Relaxed point defects in AsPO5 (P212121)

Each is one defect in a periodic cell, named by the atoms that it adds and removes. Nearby atoms may have rearranged, and its site needn't be the most stable one. Unless it was free, the lattice is the bulk crystal's, which may come from another functional.

O in place of one P atom (As16O81P15, charge -4, atomic moments summing to 0.9 μB), loosely relaxed in r2SCAN:
112
Lattice="0 8.1826 -8.4712 0 8.1826 8.4712 9.0967 8.1826 0" pbc="T T T"
O 2.996 12.089 -7.012
P 7.327 16.104 -6.622
O 1.284 10.535 -6.424
O 5.208 13.032 -6.285
O 7.791 14.676 -6.284
O 8.347 17.187 -6.327
P 1.756 11.967 -6.101
P 6.261 11.967 -5.953
O 1.465 7.963 -5.845
O 6.064 16.223 -5.753
As 0.574 9.413 -5.09
O 2.098 12.217 -4.656
O 4.111 10.737 -4.553
O 8.761 18.995 -4.591
O 6.547 12.149 -4.453
O 1.967 9.525 -4.069
O 6.506 17.924 -3.995
O 4.4 8.062 -3.912
O 6.386 9.567 -3.873
O 8.896 16.385 -3.912
O 4.404 16.462 -3.906
As 2.77 10.999 -3.351
As 7.458 19.374 -3.404
As 7.399 10.896 -3.307
O 3.976 12.48 -2.902
O 8.063 20.786 -2.845
O 8.374 12.388 -2.719
P 4.103 8.358 -2.414
P 4.114 16.682 -2.402
P 8.619 16.666 -2.415
O 3.752 9.79 -2.18
O 8.168 9.791 -2.175
O 0.987 5.782 -2.116
O 3.026 7.308 -2.104
O 1.75 11.312 -2.142
O 5.633 14.009 -2.148
O 7.626 15.547 -2.07
O 8.132 18.072 -2.142
O 5.945 19.523 -2.148
O 6.173 11.459 -2.044
O 3.117 15.637 -2.037
P 5.101 12.558 -1.93
P 0.515 4.336 -1.846
O 0.805 8.333 -1.567
O 5.414 16.59 -1.584
O 5.326 8.223 -1.506
O 0.347 12.772 -1.228
As 1.733 6.94 -0.864
As 6.295 15.145 -0.88
As 1.62 15.279 -0.886
As 6.317 6.89 -0.839
O 4.666 12.346 -0.45
O 2.557 13.806 -0.443
O 0.207 4.112 -0.35
O 2.664 5.553 -0.312
O 7.217 13.744 -0.32
O 7.172 21.881 -0.196
O 0.126 12.175 -0.053
O 4.907 14.929 0.212
O 0.394 6.71 0.288
O 2.489 8.137 0.325
O 7.03 16.321 0.332
O 2.533 16.351 0.339
O 4.955 6.675 0.354
O 7.006 8.122 0.364
O 0.37 14.909 0.36
As 3.901 13.538 0.686
As 8.545 13.487 0.825
As 3.993 5.301 0.858
As 8.527 21.702 0.942
O 7.545 12.092 1.456
O 2.953 12.15 1.465
O 7.522 20.311 1.702
P 2.79 7.913 1.827
P 2.759 16.07 1.818
P 7.34 16.082 1.828
O 5.226 13.077 1.892
O 0.713 4.871 2.044
O 5.773 10.553 2.01
O 3.235 14.617 2.041
O 3.227 6.459 2.106
O 3.826 8.974 2.148
O 7.816 14.635 2.087
O 8.383 17.152 2.126
O 1.305 10.578 2.176
O 3.815 17.106 2.179
O 5.814 18.702 2.184
P 6.242 12.012 2.285
O 0.725 13.126 2.264
P 1.76 12.035 2.428
O 1.529 8.046 2.687
O 6.082 16.179 2.685
As 0.544 9.416 3.427
As 5.152 9.472 3.383
As 5.072 17.548 3.435
O 6.474 12.241 3.75
O 4.137 10.824 3.882
O 2.124 12.243 3.922
O 8.658 18.978 3.891
O 8.891 16.413 4.528
O 1.883 9.656 4.585
As 2.854 11.05 5.09
O 3.761 12.457 5.799
O 0.738 6.77 6.103
P 8.839 16.384 6.127
O 3.613 9.936 6.339
O 1.569 11.459 6.34
O 5.531 13.923 6.409
O 7.547 15.561 6.432
P 5.048 12.483 6.664
O 0.746 8.703 7.265
O 4.731 12.28 8.174

As in place of one O atom (As17O79P16, charge +1), loosely relaxed in r2SCAN:
112
Lattice="0 8.1826 -8.4712 0 8.1826 8.4712 9.0967 8.1826 0" pbc="T T T"
O 3.178 12.135 -6.745
P 7.337 16.149 -6.673
O 7.838 14.721 -6.359
O 8.342 17.269 -6.394
O 1.319 10.641 -6.337
O 5.399 13.203 -6.323
P 6.36 12.045 -6.01
P 1.823 12.067 -5.993
O 1.458 8.071 -5.832
As 0.533 9.493 -5.143
As 5.035 9.484 -5.118
O 8.709 19.067 -4.555
O 4.149 10.841 -4.46
O 2.057 12.237 -4.47
O 6.621 12.23 -4.507
O 4.34 8.231 -3.979
O 1.854 9.629 -3.952
O 6.412 9.618 -3.982
O 8.811 16.459 -3.995
O 6.474 17.868 -3.963
O 4.395 16.404 -3.907
As 7.314 10.982 -3.353
As 7.361 19.307 -3.418
As 2.772 11.008 -3.342
O 8.255 12.337 -2.62
O 3.703 12.362 -2.569
O 8.309 20.65 -2.647
P 4.085 8.4 -2.48
P 8.444 16.716 -2.535
P 4.048 16.599 -2.417
O 1.088 5.512 -2.307
O 3.138 7.181 -2.275
O 7.994 18.136 -2.168
O 6.044 19.616 -2.186
O 3.484 9.764 -2.116
O 8.032 9.812 -2.105
O 1.462 11.388 -2.106
O 6.001 11.394 -2.133
O 1.011 13.949 -2.087
O 5.465 13.945 -2.12
O 3.021 15.515 -2.11
O 7.535 15.568 -2.124
P 0.465 4.138 -1.833
P 0.49 12.528 -1.793
P 5.01 12.503 -1.78
O 0.665 8.49 -1.71
O 5.325 8.289 -1.599
O 5.312 16.509 -1.541
As 1.991 6.481 -1.157
As 6.214 15.092 -0.866
As 6.286 6.91 -0.849
As 1.736 15.12 -0.849
O 7.156 13.729 -0.359
O 0.244 4.069 -0.342
O 2.758 5.271 -0.259
O 0.199 12.312 -0.288
O 4.76 12.313 -0.267
O 2.664 13.73 -0.279
O 4.883 20.443 -0.244
O 7.204 21.902 -0.249
As 0.654 8.038 0.086
O 4.887 6.718 0.257
O 7.012 8.148 0.295
O 0.397 14.914 0.304
O 4.912 14.934 0.314
O 2.478 16.349 0.296
O 7.086 16.297 0.329
O 2.507 8.339 0.428
As 8.555 13.628 0.835
As 4.112 5.277 0.928
As 3.99 13.536 0.882
As 8.567 21.719 0.885
O 3.038 12.137 1.602
O 7.616 12.23 1.572
O 7.633 20.32 1.619
P 2.746 16.149 1.807
P 2.839 7.977 1.911
P 7.241 16.131 1.883
O 0.878 4.993 2.12
O 3.3 6.532 2.09
O 1.242 10.59 2.145
O 5.857 10.644 2.144
O 0.758 13.129 2.136
O 5.282 13.156 2.115
O 3.247 14.72 2.115
O 3.718 17.283 2.138
O 5.784 18.837 2.132
O 3.825 9.073 2.236
O 7.729 14.745 2.247
O 8.253 17.25 2.222
P 1.763 12.021 2.447
P 6.336 12.088 2.407
O 1.469 8.025 2.64
O 5.911 16.293 2.59
O 6.067 8.082 2.652
As 0.523 9.431 3.434
As 5.144 9.472 3.408
O 6.618 12.322 3.917
O 4.206 10.855 3.993
O 2.066 12.208 3.953
O 8.717 18.991 4.02
O 1.948 9.579 4.468
O 8.887 16.38 4.569
As 2.833 10.982 5.098
O 3.717 12.38 5.927
P 8.577 16.581 6.071
O 1.463 11.224 6.296
O 3.559 9.846 6.35
O 5.526 13.931 6.392
O 7.575 15.469 6.377
P 5.049 12.494 6.7
O 0.761 8.314 6.908

As in place of one O atom (As17O79P16, charge +3), loosely relaxed in r2SCAN:
112
Lattice="0 8.1826 -8.4712 0 8.1826 8.4712 9.0967 8.1826 0" pbc="T T T"
O 2.994 12.08 -7.018
P 7.331 16.044 -6.594
O 1.298 10.511 -6.367
O 7.785 14.587 -6.354
O 5.221 12.999 -6.331
O 8.382 17.097 -6.255
P 6.309 11.945 -6.072
P 1.764 11.955 -6.124
O 1.57 8.009 -5.722
O 6.087 16.128 -5.694
As 0.578 9.397 -5.061
O 4.131 10.792 -4.615
O 6.634 12.194 -4.581
O 2.059 12.258 -4.642
O 8.735 19 -4.591
O 4.341 8.18 -3.883
O 1.886 9.662 -3.899
O 6.502 17.838 -3.922
O 6.368 9.605 -3.849
O 4.424 16.358 -3.796
O 8.978 16.414 -3.78
As 7.408 19.291 -3.456
As 7.327 10.997 -3.392
As 2.836 11.061 -3.433
O 8.331 12.365 -2.753
O 8.365 20.686 -2.773
O 3.8 12.446 -2.747
P 4.017 8.463 -2.389
P 8.424 16.726 -2.392
O 1.036 5.679 -2.263
P 3.992 16.642 -2.341
O 3.584 9.934 -2.158
O 1.547 11.51 -2.167
O 7.303 15.708 -2.234
O 6.133 19.693 -2.247
O 2.883 7.489 -2.07
O 8.097 9.916 -2.117
O 6.091 11.468 -2.139
O 0.956 14.042 -2.074
O 5.516 13.964 -2.058
O 2.864 15.645 -2.139
O 8.094 18.209 -2.146
P 0.508 4.272 -1.931
P 0.502 12.591 -1.866
P 5.03 12.51 -1.832
O 5.22 8.327 -1.451
O 5.129 16.471 -1.332
O 0.356 8.37 -1.228
As 1.837 6.574 -0.894
As 6.233 15.134 -0.88
As 6.249 6.953 -0.802
As 1.712 15.154 -0.815
O 2.974 5.306 -0.581
O 7.604 13.943 -0.55
O 0.275 4.108 -0.376
O 0.206 12.306 -0.36
O 2.808 13.804 -0.436
O 7.274 21.945 -0.357
O 4.743 12.249 -0.333
O 4.945 20.39 -0.319
As 0.659 9.556 0.251
O 7.034 16.35 0.269
O 4.972 6.668 0.399
O 7.021 8.134 0.386
O 0.494 14.837 0.431
O 2.506 16.33 0.35
O 5.213 14.708 0.486
O 2.105 8.553 0.627
As 4.081 5.198 0.784
As 8.417 13.259 0.814
As 3.979 13.459 0.825
As 8.528 21.675 0.853
O 7.352 12.014 1.335
O 2.909 12.079 1.428
O 7.529 20.256 1.475
P 7.36 16.045 1.737
O 3.033 6.45 1.83
P 2.798 16.054 1.844
O 7.932 14.612 1.932
O 8.569 17.059 1.918
O 0.663 4.84 1.981
P 2.708 7.922 1.973
O 5.818 10.436 2.144
O 3.225 14.584 2.066
O 3.924 17.052 2.135
O 1.321 10.485 2.209
O 5.109 12.927 2.158
O 0.639 12.973 2.157
O 5.886 18.661 2.152
O 3.836 8.867 2.257
P 6.189 11.898 2.386
P 1.758 11.993 2.427
O 6.26 16.188 2.748
O 1.525 7.911 2.951
As 5.096 17.565 3.414
As 5.151 9.331 3.472
As 0.612 9.35 3.59
O 6.678 12.249 3.796
O 4.193 10.751 3.928
O 2.118 12.195 3.902
O 8.643 18.877 3.868
O 1.946 9.624 4.638
O 8.863 16.366 4.642
As 2.91 11.037 5.11
O 3.836 12.427 5.761
P 8.533 16.634 6.15
O 1.552 11.388 6.3
O 3.623 9.935 6.377
O 5.496 14.01 6.411
O 7.461 15.594 6.396
P 5.103 12.539 6.637
O 0.66 8.349 7.054

As in place of one O atom (As17O79P16, charge +5), loosely relaxed in r2SCAN:
112
Lattice="0 8.1826 -8.4712 0 8.1826 8.4712 9.0967 8.1826 0" pbc="T T T"
O 3.046 12.031 -6.987
P 7.309 16.084 -6.652
O 8.389 17.159 -6.421
O 1.371 10.511 -6.277
O 5.277 12.962 -6.313
O 7.756 14.646 -6.341
P 6.373 11.918 -6.055
P 1.779 12.002 -6.146
O 1.609 8.082 -5.599
O 6.129 16.209 -5.642
As 0.478 9.404 -5.181
O 4.174 10.764 -4.688
O 8.667 19.045 -4.655
O 6.642 12.187 -4.564
O 2.084 12.311 -4.627
O 8.84 16.411 -3.964
O 4.264 8.248 -3.861
O 6.382 9.618 -3.836
O 4.412 16.376 -3.843
O 1.722 9.812 -3.681
O 6.662 17.74 -3.654
As 3.023 11.247 -3.578
As 7.394 11.024 -3.387
As 7.449 19.477 -3.445
P 7.778 16.868 -2.947
O 3.836 12.55 -2.769
O 8.431 20.783 -2.793
O 8.342 12.447 -2.741
P 3.989 8.45 -2.381
P 4.018 16.667 -2.351
O 6.075 11.5 -2.167
O 8.405 18.122 -2.184
O 6.224 19.683 -2.169
O 1.026 5.788 -2.119
O 2.678 7.597 -2.132
O 8.101 9.936 -2.103
O 3.446 9.951 -2.091
O 1.571 11.616 -2.109
O 0.989 14.115 -2.073
O 5.498 14.058 -2.075
O 7.463 15.683 -2.118
O 2.961 15.63 -2.04
P 0.5 4.33 -1.882
As 1.35 9.781 -1.839
P 5.098 12.597 -1.817
P 0.468 12.741 -1.772
O 5.131 8.28 -1.433
O 5.255 16.567 -1.44
As 1.863 6.662 -0.78
As 6.281 6.918 -0.813
As 1.711 15.236 -0.75
As 6.191 15.161 -0.77
O 0.208 4.112 -0.372
O 2.884 5.377 -0.429
O 4.699 12.317 -0.364
O 7.24 13.778 -0.419
O 0.184 12.326 -0.339
O 2.648 13.794 -0.328
O 4.887 20.395 -0.323
O 7.294 21.929 -0.339
O 0.452 6.717 0.225
O 2.5 8.012 0.296
O 5.018 6.634 0.41
O 6.946 8.167 0.355
O 0.404 14.914 0.412
O 4.936 14.876 0.416
O 7.025 16.318 0.361
O 2.451 16.391 0.432
As 3.93 13.484 0.849
As 8.504 13.467 0.767
As 4.124 5.197 0.873
As 8.544 21.702 0.914
O 2.966 12.071 1.458
O 7.522 12.08 1.463
O 7.589 20.274 1.512
P 2.74 7.774 1.828
P 7.373 16.043 1.848
P 2.816 16.078 1.901
O 0.719 4.843 1.998
O 7.855 14.585 2.048
O 3.223 6.335 2.061
O 3.798 8.873 2.078
O 1.294 10.504 2.139
O 0.705 13.039 2.138
O 5.198 12.967 2.077
O 3.197 14.609 2.14
O 5.943 18.641 2.143
O 5.929 10.444 2.222
O 3.921 17.097 2.165
O 8.406 17.107 2.168
P 6.281 11.952 2.349
P 1.753 11.957 2.4
O 1.52 7.944 2.71
O 6.142 16.092 2.777
As 4.96 9.304 3.306
As 0.569 9.374 3.427
As 5.204 17.501 3.369
O 2.155 12.203 3.875
O 6.588 12.274 3.862
O 8.711 18.949 3.925
O 4.269 10.746 3.956
O 1.953 9.606 4.524
O 8.921 16.391 4.636
As 2.844 11.026 5.077
O 3.868 12.387 5.752
P 8.57 16.666 6.117
O 3.59 9.941 6.347
O 1.551 11.458 6.286
O 5.514 13.99 6.405
O 7.475 15.627 6.4
P 5.1 12.521 6.647
O 0.698 8.396 7.045

As in place of one O atom (As17O79P16, charge -1), loosely relaxed in r2SCAN:
112
Lattice="0 8.1826 -8.4712 0 8.1826 8.4712 9.0967 8.1826 0" pbc="T T T"
O 3.175 12.046 -6.808
P 7.332 16.113 -6.643
O 5.363 13.129 -6.386
O 7.821 14.672 -6.351
O 8.354 17.21 -6.36
O 1.341 10.55 -6.322
P 6.331 11.992 -6.057
P 1.843 11.993 -6.022
O 1.467 8.004 -5.776
O 6.074 16.217 -5.775
As 0.545 9.442 -5.098
O 6.613 12.209 -4.562
O 8.723 19.04 -4.557
O 4.187 10.801 -4.471
O 2.119 12.192 -4.507
O 8.812 16.453 -3.955
O 6.474 17.846 -3.958
O 4.312 8.2 -3.907
O 1.881 9.616 -3.938
O 6.424 9.596 -3.946
O 4.402 16.387 -3.866
As 2.816 10.998 -3.362
As 7.326 10.997 -3.372
As 7.366 19.281 -3.435
O 8.272 12.363 -2.697
O 8.302 20.684 -2.715
O 3.728 12.391 -2.628
P 8.544 16.718 -2.454
P 4.013 8.384 -2.404
P 4.064 16.619 -2.382
O 1.058 5.543 -2.237
O 6.016 11.433 -2.159
O 1.461 11.465 -2.188
O 5.456 13.99 -2.153
O 8.029 18.152 -2.155
O 6.059 19.643 -2.215
O 3.05 7.266 -2.079
O 3.508 9.823 -2.102
O 8.032 9.834 -2.083
O 0.989 14.008 -2.106
O 3.015 15.555 -2.066
O 7.582 15.592 -2.075
P 0.474 4.16 -1.865
P 0.478 12.578 -1.863
P 5.026 12.546 -1.824
O 0.755 8.519 -1.696
O 5.306 8.319 -1.563
O 5.33 16.528 -1.517
As 1.715 6.622 -0.901
As 6.237 6.926 -0.832
As 1.724 15.139 -0.823
As 6.256 15.111 -0.847
O 0.187 3.917 -0.41
O 0.166 12.33 -0.359
O 7.097 13.694 -0.369
O 2.752 5.306 -0.311
O 4.738 12.321 -0.321
O 2.635 13.733 -0.281
O 4.862 20.429 -0.306
O 7.178 21.904 -0.267
As 1.059 9.666 0.065
O 4.893 6.699 0.288
O 7 8.138 0.335
O 0.372 14.901 0.309
O 4.884 14.939 0.285
O 2.457 16.34 0.348
O 7.052 16.271 0.361
O 2.488 8.395 0.45
As 4.007 13.531 0.847
As 8.578 13.567 0.774
As 4.043 5.246 0.86
As 8.528 21.701 0.857
O 7.604 12.152 1.53
O 3.068 12.131 1.555
O 7.617 20.276 1.571
P 2.788 7.93 1.9
P 2.746 16.107 1.851
P 7.253 16.072 1.895
O 3.271 6.484 2.045
O 0.887 4.895 2.135
O 1.304 10.556 2.059
O 5.837 10.588 2.13
O 0.754 13.077 2.07
O 5.296 13.115 2.074
O 3.25 14.674 2.118
O 5.799 18.763 2.126
O 3.721 17.229 2.183
O 3.813 8.993 2.281
O 7.737 14.697 2.252
O 8.187 17.208 2.294
P 1.789 12 2.384
P 6.342 12.035 2.367
O 5.906 16.216 2.638
O 1.465 7.94 2.672
As 5.13 9.432 3.419
As 5.059 17.592 3.396
As 0.505 9.337 3.486
O 2.066 12.177 3.884
O 6.617 12.276 3.878
O 4.213 10.834 3.978
O 8.728 18.953 4.019
O 1.984 9.561 4.473
O 8.894 16.327 4.655
As 2.835 10.98 5.08
O 3.732 12.396 5.846
P 8.561 16.599 6.135
O 1.476 11.247 6.229
O 3.59 9.873 6.366
O 5.511 13.955 6.373
O 7.556 15.492 6.436
P 5.038 12.513 6.651
O 0.744 8.349 6.981

As in place of one O atom (As17O79P16, charge -3), loosely relaxed in r2SCAN:
112
Lattice="0 8.1826 -8.4712 0 8.1826 8.4712 9.0967 8.1826 0" pbc="T T T"
P 7.328 16.242 -6.74
O 3.202 12.212 -6.556
O 8.316 17.398 -6.515
O 7.853 14.841 -6.352
O 1.281 10.77 -6.282
O 5.434 13.268 -6.24
O 1.419 8.162 -5.98
P 6.37 12.125 -5.874
P 1.826 12.171 -5.841
As 0.484 9.538 -5.196
As 5.035 9.52 -5.12
O 8.658 19.067 -4.506
O 4.141 10.824 -4.386
O 6.568 12.234 -4.357
O 2.055 12.189 -4.298
O 8.66 16.45 -4.238
O 4.344 8.189 -4.065
O 1.823 9.58 -4.02
O 6.381 17.832 -3.986
As 2.744 10.879 -3.275
As 7.324 19.177 -3.335
As 7.321 10.921 -3.247
P 8.516 16.5 -2.69
P 3.978 16.515 -2.56
P 4.067 8.233 -2.538
O 8.272 20.486 -2.466
O 3.644 12.194 -2.389
O 8.196 12.226 -2.393
O 3.145 7.043 -2.337
O 7.516 15.391 -2.34
O 3.478 9.621 -2.161
O 5.451 13.757 -2.155
O 2.963 15.416 -2.217
O 8.009 17.908 -2.214
O 1.027 5.448 -2.111
O 0.768 8.184 -2.101
O 6.026 19.45 -2.061
O 7.964 9.654 -2.043
O 1.419 11.236 -2.005
O 5.944 11.222 -2.036
O 1.008 13.812 -2.032
O 5.282 16.312 -1.812
P 0.475 4.087 -1.671
O 5.371 8.134 -1.737
P 0.486 12.402 -1.667
P 4.989 12.359 -1.686
As 1.856 6.72 -0.977
As 6.228 15.001 -1.025
As 6.324 6.807 -0.851
As 1.743 15.066 -0.863
O 7.192 13.745 -0.355
O 0.271 3.894 -0.204
O 2.794 5.366 -0.164
O 4.788 12.284 -0.159
O 2.67 13.715 -0.217
O 7.263 21.829 -0.153
O 0.253 12.277 -0.142
O 4.888 20.373 -0.129
O 3.165 8.255 0.005
O 6.774 16.356 0.024
O 7.04 8.148 0.221
O 4.898 14.898 0.188
O 2.536 16.353 0.216
O 5.056 6.638 0.305
As 0.411 8.768 0.347
O 0.412 14.918 0.297
As 8.628 13.766 0.834
As 4.036 13.598 0.94
As 4.089 5.321 0.992
As 8.607 21.759 0.983
P 3.04 8.047 1.476
P 7.12 16.302 1.536
O 8.028 17.53 1.6
O 7.652 12.365 1.743
P 2.754 16.25 1.743
O 1.544 8.063 1.807
O 3.13 12.313 1.773
O 7.711 20.42 1.855
O 3.495 6.682 2.079
O 3.772 9.231 2.148
O 3.313 14.864 2.112
O 7.684 14.999 2.053
O 3.659 17.421 2.107
O 5.835 10.776 2.174
O 1.263 10.862 2.171
O 5.355 13.3 2.201
O 0.843 13.355 2.237
O 5.772 18.951 2.195
O 0.956 5.152 2.381
O 5.861 16.442 2.406
O 6.036 8.194 2.537
P 6.37 12.19 2.519
P 1.802 12.188 2.56
As 5.06 9.546 3.336
As 0.496 9.459 3.444
O 4.175 10.903 4.036
O 2.092 12.328 4.076
O 6.584 12.306 4.062
O 8.692 19.023 4.157
O 4.268 8.222 4.406
O 1.966 9.611 4.45
O 6.431 17.777 4.459
O 8.867 16.2 4.664
As 2.795 10.979 5.154
O 3.722 12.279 6.062
P 8.567 16.455 6.097
O 3.553 9.743 6.339
O 1.444 11.158 6.344
O 5.596 13.761 6.451
O 7.627 15.289 6.457
P 5.052 12.368 6.821
O 0.765 8.257 6.941

As in place of one O atom (As17O79P16, charge +2, atomic moments summing to 0.8 μB), loosely relaxed in r2SCAN:
112
Lattice="0 8.1826 -8.4712 0 8.1826 8.4712 9.0967 8.1826 0" pbc="T T T"
O 3.115 12.067 -6.859
P 7.337 16.074 -6.615
O 5.306 13.098 -6.363
O 1.367 10.504 -6.312
O 7.805 14.624 -6.345
O 8.386 17.133 -6.291
P 6.322 11.986 -6.063
P 1.816 11.96 -6.04
O 1.549 7.998 -5.728
O 6.078 16.172 -5.739
As 0.582 9.401 -5.065
O 4.128 10.782 -4.555
O 6.612 12.21 -4.565
O 8.728 18.993 -4.579
O 2.07 12.209 -4.531
O 4.336 8.175 -3.906
O 1.863 9.618 -3.856
O 6.365 9.614 -3.867
O 4.379 16.384 -3.869
O 6.476 17.836 -3.935
O 8.945 16.402 -3.825
As 7.392 19.279 -3.454
As 2.823 11.01 -3.375
As 7.321 11 -3.395
O 8.349 12.349 -2.804
O 3.765 12.388 -2.677
O 8.361 20.657 -2.743
P 4.028 8.406 -2.403
P 4.025 16.633 -2.385
P 8.435 16.694 -2.417
O 0.997 5.635 -2.193
O 7.39 15.616 -2.212
O 8.06 18.163 -2.153
O 6.124 19.658 -2.223
O 2.969 7.361 -2.069
O 3.557 9.858 -2.119
O 8.099 9.889 -2.136
O 1.522 11.447 -2.102
O 6.088 11.475 -2.136
O 0.986 14.003 -2.092
O 5.435 13.983 -2.114
O 2.953 15.59 -2.106
P 0.484 4.201 -1.902
P 5.028 12.519 -1.823
P 0.503 12.567 -1.848
O 5.277 8.313 -1.514
O 5.238 16.514 -1.458
O 0.431 8.392 -1.295
As 1.827 6.534 -0.865
As 6.213 15.101 -0.895
As 6.252 6.938 -0.821
As 1.724 15.136 -0.826
O 2.855 5.191 -0.47
O 7.285 13.765 -0.49
O 0.165 3.943 -0.424
O 2.711 13.745 -0.354
O 0.186 12.315 -0.341
O 4.762 12.288 -0.317
O 4.933 20.398 -0.314
O 7.223 21.923 -0.306
As 0.654 9.554 0.196
O 4.893 6.68 0.302
O 2.485 16.322 0.35
O 7.063 16.303 0.26
O 7.009 8.129 0.364
O 0.426 14.881 0.36
O 5.017 14.861 0.385
O 2.112 8.579 0.592
As 4.073 5.196 0.806
As 8.523 13.383 0.776
As 3.996 13.492 0.838
As 8.532 21.696 0.861
O 2.995 12.089 1.502
O 7.517 12.08 1.454
O 7.579 20.271 1.528
O 3.072 6.496 1.845
P 2.787 16.064 1.846
P 7.339 16.055 1.755
P 2.72 7.962 1.944
O 8.546 17.097 1.913
O 0.783 4.827 2.068
O 5.843 10.515 2.131
O 0.706 13.035 2.119
O 5.232 13.031 2.103
O 3.237 14.606 2.096
O 7.842 14.655 2.065
O 3.87 17.105 2.138
O 5.841 18.729 2.143
O 3.836 8.937 2.2
O 1.314 10.526 2.18
P 1.782 12.017 2.428
P 6.286 11.97 2.371
O 6.184 16.267 2.7
O 1.527 7.943 2.906
As 5.145 9.386 3.425
As 5.08 17.587 3.401
As 0.59 9.367 3.545
O 6.65 12.258 3.845
O 8.621 18.883 3.845
O 4.178 10.788 3.912
O 2.091 12.208 3.916
O 1.929 9.627 4.597
O 8.85 16.366 4.599
As 2.893 11.032 5.102
O 3.825 12.418 5.785
P 8.555 16.616 6.115
O 1.561 11.355 6.287
O 3.612 9.911 6.352
O 5.529 13.979 6.386
O 7.521 15.548 6.406
P 5.103 12.521 6.641
O 0.721 8.337 6.971

As in place of one O atom (As17O79P16, charge +4, atomic moments summing to 0.8 μB), loosely relaxed in r2SCAN:
112
Lattice="0 8.1826 -8.4712 0 8.1826 8.4712 9.0967 8.1826 0" pbc="T T T"
O 3.004 12.085 -7.003
P 7.324 16.043 -6.584
O 1.276 10.53 -6.38
O 5.257 13.039 -6.363
O 7.791 14.59 -6.346
O 8.374 17.104 -6.272
P 1.754 11.966 -6.128
P 6.322 11.97 -6.085
O 1.58 8.023 -5.747
O 6.078 16.128 -5.684
As 0.573 9.396 -5.08
O 4.124 10.811 -4.638
O 6.651 12.203 -4.595
O 2.038 12.267 -4.643
O 8.72 18.983 -4.577
O 4.397 8.197 -3.942
O 6.366 9.627 -3.876
O 1.886 9.663 -3.918
O 6.484 17.823 -3.88
O 4.398 16.363 -3.802
O 8.983 16.375 -3.836
As 2.827 11.072 -3.453
As 7.329 11.004 -3.401
As 7.41 19.258 -3.417
O 3.803 12.439 -2.752
O 8.356 12.363 -2.777
O 8.359 20.653 -2.741
P 4.085 8.496 -2.462
P 8.46 16.655 -2.431
O 7.325 15.653 -2.265
P 3.993 16.645 -2.337
O 0.964 5.725 -2.25
O 2.956 7.442 -2.245
O 3.589 9.924 -2.188
O 1.558 11.502 -2.167
O 6.125 19.686 -2.191
O 8.096 9.92 -2.121
O 6.103 11.475 -2.146
O 0.953 14.03 -2.07
O 5.513 13.962 -2.071
O 2.865 15.649 -2.136
O 8.134 18.13 -2.129
P 0.496 4.275 -1.904
P 0.511 12.575 -1.856
P 5.031 12.508 -1.839
O 5.229 8.334 -1.475
O 5.151 16.472 -1.354
O 0.447 8.243 -1.306
As 1.85 6.748 -1.106
As 6.242 15.126 -0.908
As 6.235 6.952 -0.788
As 1.716 15.147 -0.817
O 7.611 13.927 -0.544
O 0.243 4.084 -0.37
O 2.746 5.42 -0.433
O 2.812 13.799 -0.433
O 0.21 12.298 -0.348
O 4.756 12.253 -0.336
O 7.22 21.929 -0.318
O 7.074 16.348 0.224
O 2.511 16.329 0.333
O 4.878 6.709 0.35
O 6.988 8.127 0.397
O 0.48 14.84 0.419
As 0.674 9.599 0.475
O 5.236 14.717 0.476
O 2.046 8.385 0.674
As 4.039 5.244 0.83
As 8.393 13.231 0.829
As 4.001 13.472 0.818
As 8.524 21.681 0.849
O 7.358 11.989 1.38
O 2.934 12.077 1.429
O 7.556 20.253 1.477
P 7.365 16.04 1.694
P 2.811 16.064 1.826
O 7.938 14.617 1.923
O 8.608 17.049 1.893
O 0.677 4.869 1.955
O 3.097 6.411 1.987
P 2.72 7.873 2.05
O 0.651 12.968 2.145
O 3.245 14.595 2.059
O 3.934 17.071 2.1
O 5.882 18.694 2.118
O 5.804 10.434 2.167
O 1.332 10.459 2.172
O 5.125 12.939 2.163
O 3.807 8.881 2.267
P 6.18 11.892 2.424
P 1.776 12.007 2.41
O 6.286 16.234 2.707
O 1.531 7.886 3.026
As 5.104 17.604 3.365
As 5.148 9.332 3.487
As 0.616 9.312 3.672
O 6.659 12.225 3.84
O 8.654 18.855 3.849
O 4.187 10.759 3.94
O 2.097 12.16 3.894
O 1.946 9.634 4.681
O 8.841 16.338 4.671
As 2.924 11.05 5.13
O 3.821 12.466 5.764
P 8.523 16.631 6.182
O 1.581 11.438 6.323
O 3.633 9.944 6.39
O 5.499 14.021 6.406
O 7.462 15.586 6.432
P 5.095 12.556 6.637
O 0.663 8.351 7.062
O 4.811 12.265 8.136
